Relaxed crystal structures

LiSr8Mn15Sb16 (Cm), relaxed in r2SCAN+rVV10:
{"group": "Cm", "cell": {"a": 15.49, "b": 18.196, "c": 11.049, "beta": 134.51}, "sites": [["Li", "2a", 0, 0, 0], ["Sr", "2a", 0.1455, 0, 0.6695], ["Sr", "2a", 0.6465, 0, 0.6676], ["Sr", "4b", 0.1443, 0.2495, 0.6654], ["Sr", "4b", 0.3936, 0.1241, 0.1657], ["Sr", "4b", 0.3953, 0.3758, 0.165], ["Mn", "2a", 0.2844, 0, 0.3317], ["Mn", "2a", 0.5025, 0, 0.0002], ["Mn", "2a", 0.7861, 0, 0.3329], ["Mn", "4b", 0.0008, 0.2492, 0.997], ["Mn", "4b", 0.0356, 0.1243, 0.8334], ["Mn", "4b", 0.0361, 0.3747, 0.8331], ["Mn", "4b", 0.252, 0.124, 0.5001], ["Mn", "4b", 0.2525, 0.374, 0.5009], ["Mn", "4b", 0.2856, 0.2499, 0.3325], ["Sb", "2a", 0.1125, 0, 0.3387], ["Sb", "2a", 0.1791, 0, 0.0002], ["Sb", "2a", 0.6119, 0, 0.3338], ["Sb", "2a", 0.6772, 0, 0.9992], ["Sb", "4b", 0.1101, 0.2496, 0.3312], ["Sb", "4b", 0.1776, 0.25, 0.9997], ["Sb", "4b", 0.3583, 0.3733, 0.8298], ["Sb", "4b", 0.3619, 0.125, 0.8341], ["Sb", "4b", 0.4275, 0.125, 0.5], ["Sb", "4b", 0.4268, 0.375, 0.4987]]}

Sr8LuMn15Sb16 (Cm), relaxed in r2SCAN+rVV10:
{"group": "Cm", "cell": {"a": 15.454, "b": 18.333, "c": 11.079, "beta": 134.22}, "sites": [["Sr", "2a", 0, 0, 0], ["Sr", "2a", 0.4972, 0, 0.99], ["Sr", "4b", 0.0005, 0.2529, 0.9978], ["Sr", "4b", 0.2464, 0.3734, 0.493], ["Sr", "4b", 0.2507, 0.1262, 0.4932], ["Lu", "2a", 0.0207, 0, 0.6613], ["Mn", "2a", 0.476, 0, 0.3301], ["Mn", "2a", 0.5256, 0, 0.6613], ["Mn", "2a", 0.9729, 0, 0.3181], ["Mn", "4b", 0.0244, 0.2516, 0.6598], ["Mn", "4b", 0.2257, 0.3753, 0.8276], ["Mn", "4b", 0.2295, 0.1277, 0.832], ["Mn", "4b", 0.2734, 0.3733, 0.1574], ["Mn", "4b", 0.2771, 0.1251, 0.167], ["Mn", "4b", 0.4761, 0.2501, 0.3291], ["Sb", "2a", 0.2037, 0, 0.6585], ["Sb", "2a", 0.3001, 0, 0.3292], ["Sb", "2a", 0.7019, 0, 0.6618], ["Sb", "2a", 0.7908, 0, 0.3132], ["Sb", "4b", 0.0495, 0.3753, 0.8265], ["Sb", "4b", 0.0517, 0.1304, 0.8359], ["Sb", "4b", 0.2009, 0.2502, 0.662], ["Sb", "4b", 0.3004, 0.2507, 0.3287], ["Sb", "4b", 0.4505, 0.1243, 0.1632], ["Sb", "4b", 0.4502, 0.3738, 0.1603]]}

Sr8Mn15CdSb16 (Cm), relaxed in r2SCAN+rVV10:
{"group": "Cm", "cell": {"a": 15.435, "b": 18.293, "c": 11.058, "beta": 134.25}, "sites": [["Sr", "2a", 0, 0, 0], ["Sr", "2a", 0.4957, 0, 0.9971], ["Sr", "4b", 0.245, 0.3755, 0.4958], ["Sr", "4b", 0.247, 0.1254, 0.4975], ["Sr", "4b", 0.497, 0.2517, 0.9949], ["Mn", "2a", 0.0207, 0, 0.6616], ["Mn", "2a", 0.5218, 0, 0.6667], ["Mn", "2a", 0.9716, 0, 0.33], ["Mn", "4b", 0.0212, 0.2501, 0.6633], ["Mn", "4b", 0.2201, 0.1253, 0.8267], ["Mn", "4b", 0.2226, 0.3743, 0.8326], ["Mn", "4b", 0.2695, 0.1257, 0.1623], ["Mn", "4b", 0.2715, 0.375, 0.1638], ["Mn", "4b", 0.4717, 0.2511, 0.3307], ["Cd", "2a", 0.4788, 0, 0.3301], ["Sb", "2a", 0.1969, 0, 0.6629], ["Sb", "2a", 0.2938, 0, 0.3317], ["Sb", "2a", 0.7043, 0, 0.676], ["Sb", "2a", 0.7952, 0, 0.3293], ["Sb", "4b", 0.0454, 0.1245, 0.8278], ["Sb", "4b", 0.0464, 0.3746, 0.8312], ["Sb", "4b", 0.1967, 0.2505, 0.663], ["Sb", "4b", 0.2962, 0.2504, 0.3307], ["Sb", "4b", 0.4446, 0.1297, 0.1567], ["Sb", "4b", 0.4475, 0.3752, 0.1642]]}

NaSr8Mn15Sb16 (Cm), relaxed in r2SCAN+rVV10:
{"group": "Cm", "cell": {"a": 15.509, "b": 18.274, "c": 11.081, "beta": 134.41}, "sites": [["Na", "2a", 0, 0, 0], ["Sr", "2a", 0.0139, 0, 0.6648], ["Sr", "2a", 0.5223, 0, 0.6743], ["Sr", "4b", 0.0154, 0.2531, 0.662], ["Sr", "4b", 0.2638, 0.1246, 0.1644], ["Sr", "4b", 0.2662, 0.3753, 0.1664], ["Mn", "2a", 0.0431, 0, 0.3347], ["Mn", "2a", 0.4911, 0, 0.9999], ["Mn", "2a", 0.5395, 0, 0.3304], ["Mn", "4b", 0.0401, 0.2498, 0.3313], ["Mn", "4b", 0.2404, 0.3734, 0.4957], ["Mn", "4b", 0.2436, 0.1249, 0.5034], ["Mn", "4b", 0.2905, 0.1253, 0.833], ["Mn", "4b", 0.2915, 0.3754, 0.832], ["Mn", "4b", 0.49, 0.2496, 0.9969], ["Sb", "2a", 0.2305, 0, 0.3552], ["Sb", "2a", 0.3145, 0, 0.9977], ["Sb", "2a", 0.7151, 0, 0.3323], ["Sb", "2a", 0.813, 0, 0.0026], ["Sb", "4b", 0.0658, 0.3756, 0.4967], ["Sb", "4b", 0.0666, 0.1254, 0.5001], ["Sb", "4b", 0.2142, 0.2487, 0.3295], ["Sb", "4b", 0.3157, 0.2501, 0.999], ["Sb", "4b", 0.4627, 0.3672, 0.8201], ["Sb", "4b", 0.4668, 0.1246, 0.8356]]}

Sr8VMn15Sb16 (Cm), relaxed in r2SCAN+rVV10:
{"group": "Cm", "cell": {"a": 15.487, "b": 18.184, "c": 11.043, "beta": 134.52}, "sites": [["Sr", "2a", 0, 0, 0], ["Sr", "2a", 0.4989, 0, 0.9955], ["Sr", "4b", 0.0002, 0.2501, 0.9985], ["Sr", "4b", 0.2484, 0.3746, 0.4977], ["Sr", "4b", 0.251, 0.1242, 0.4991], ["V", "2a", 0.1368, 0, 0.6655], ["Mn", "2a", 0.3575, 0, 0.3302], ["Mn", "2a", 0.6413, 0, 0.6639], ["Mn", "2a", 0.86, 0, 0.3346], ["Mn", "4b", 0.108, 0.124, 0.8301], ["Mn", "4b", 0.108, 0.3747, 0.8322], ["Mn", "4b", 0.1412, 0.2495, 0.6658], ["Mn", "4b", 0.3578, 0.2501, 0.3315], ["Mn", "4b", 0.3902, 0.1254, 0.1633], ["Mn", "4b", 0.3913, 0.3758, 0.1661], ["Sb", "2a", 0.0354, 0, 0.3347], ["Sb", "2a", 0.4669, 0, 0.6645], ["Sb", "2a", 0.532, 0, 0.3293], ["Sb", "2a", 0.9621, 0, 0.6651], ["Sb", "4b", 0.0329, 0.2495, 0.3316], ["Sb", "4b", 0.2158, 0.1251, 0.1641], ["Sb", "4b", 0.2162, 0.3753, 0.1657], ["Sb", "4b", 0.2834, 0.1243, 0.8302], ["Sb", "4b", 0.2833, 0.3747, 0.8327], ["Sb", "4b", 0.466, 0.2503, 0.665]]}

Sr8YMn15Sb16 (Cm), relaxed in r2SCAN+rVV10:
{"group": "Cm", "cell": {"a": 15.466, "b": 18.365, "c": 11.093, "beta": 134.19}, "sites": [["Sr", "2a", 0, 0, 0], ["Sr", "2a", 0.4951, 0, 0.9863], ["Sr", "4b", 0.2449, 0.1263, 0.495], ["Sr", "4b", 0.2497, 0.373, 0.4952], ["Sr", "4b", 0.4951, 0.2538, 0.9891], ["Y", "2a", 0.4764, 0, 0.3267], ["Mn", "2a", 0.0191, 0, 0.6571], ["Mn", "2a", 0.5234, 0, 0.6711], ["Mn", "2a", 0.9697, 0, 0.3266], ["Mn", "4b", 0.0193, 0.2501, 0.6585], ["Mn", "4b", 0.2182, 0.1254, 0.8197], ["Mn", "4b", 0.2228, 0.3732, 0.8316], ["Mn", "4b", 0.266, 0.1279, 0.1555], ["Mn", "4b", 0.2698, 0.3753, 0.1605], ["Mn", "4b", 0.4711, 0.2519, 0.3279], ["Sb", "2a", 0.1951, 0, 0.6584], ["Sb", "2a", 0.2913, 0, 0.3307], ["Sb", "2a", 0.7084, 0, 0.6805], ["Sb", "2a", 0.793, 0, 0.3257], ["Sb", "4b", 0.0453, 0.1241, 0.8242], ["Sb", "4b", 0.0455, 0.3735, 0.8277], ["Sb", "4b", 0.1948, 0.251, 0.6587], ["Sb", "4b", 0.2946, 0.2501, 0.3258], ["Sb", "4b", 0.4431, 0.1325, 0.1488], ["Sb", "4b", 0.4462, 0.3755, 0.1622]]}

Sr8MgMn15Sb16 (Cm), relaxed in r2SCAN+rVV10:
{"group": "Cm", "cell": {"a": 15.437, "b": 18.29, "c": 11.058, "beta": 134.26}, "sites": [["Sr", "2a", 0, 0, 0], ["Sr", "2a", 0.4976, 0, 0.9967], ["Sr", "4b", 0.2482, 0.1251, 0.498], ["Sr", "4b", 0.2479, 0.3748, 0.4977], ["Sr", "4b", 0.4979, 0.2511, 0.9966], ["Mg", "2a", 0.4771, 0, 0.3312], ["Mn", "2a", 0.0224, 0, 0.6633], ["Mn", "2a", 0.5234, 0, 0.6681], ["Mn", "2a", 0.9732, 0, 0.3311], ["Mn", "4b", 0.0227, 0.2501, 0.6641], ["Mn", "4b", 0.2225, 0.1253, 0.8292], ["Mn", "4b", 0.224, 0.3747, 0.8327], ["Mn", "4b", 0.2707, 0.126, 0.1628], ["Mn", "4b", 0.273, 0.3751, 0.1648], ["Mn", "4b", 0.4731, 0.2505, 0.331], ["Sb", "2a", 0.1984, 0, 0.6642], ["Sb", "2a", 0.2955, 0, 0.3321], ["Sb", "2a", 0.7032, 0, 0.6724], ["Sb", "2a", 0.797, 0, 0.3306], ["Sb", "4b", 0.0471, 0.1248, 0.8294], ["Sb", "4b", 0.048, 0.3745, 0.832], ["Sb", "4b", 0.1982, 0.2503, 0.6639], ["Sb", "4b", 0.2976, 0.2503, 0.3313], ["Sb", "4b", 0.4471, 0.1279, 0.1602], ["Sb", "4b", 0.4488, 0.3751, 0.1651]]}

Sr8Mn15AgSb16 (Cm), relaxed in r2SCAN+rVV10:
{"group": "Cm", "cell": {"a": 15.491, "b": 18.189, "c": 11.047, "beta": 134.52}, "sites": [["Sr", "2a", 0, 0, 0], ["Sr", "2a", 0.4969, 0, 0.0008], ["Sr", "4b", 0.244, 0.3766, 0.4947], ["Sr", "4b", 0.2478, 0.1248, 0.4975], ["Sr", "4b", 0.4976, 0.251, 0.9956], ["Mn", "2a", 0.0224, 0, 0.6635], ["Mn", "2a", 0.5219, 0, 0.66], ["Mn", "2a", 0.9735, 0, 0.3313], ["Mn", "4b", 0.0224, 0.2502, 0.6638], ["Mn", "4b", 0.2229, 0.126, 0.8302], ["Mn", "4b", 0.2234, 0.3757, 0.8318], ["Mn", "4b", 0.2724, 0.3746, 0.1637], ["Mn", "4b", 0.2744, 0.1235, 0.1656], ["Mn", "4b", 0.4718, 0.2498, 0.3288], ["Ag", "2a", 0.4781, 0, 0.3304], ["Sb", "2a", 0.1979, 0, 0.665], ["Sb", "2a", 0.2945, 0, 0.3314], ["Sb", "2a", 0.7037, 0, 0.6729], ["Sb", "2a", 0.7977, 0, 0.3299], ["Sb", "4b", 0.0475, 0.1248, 0.8296], ["Sb", "4b", 0.0476, 0.3754, 0.8305], ["Sb", "4b", 0.1968, 0.2508, 0.6625], ["Sb", "4b", 0.2976, 0.2499, 0.3309], ["Sb", "4b", 0.4464, 0.1284, 0.1587], ["Sb", "4b", 0.4479, 0.375, 0.1648]]}
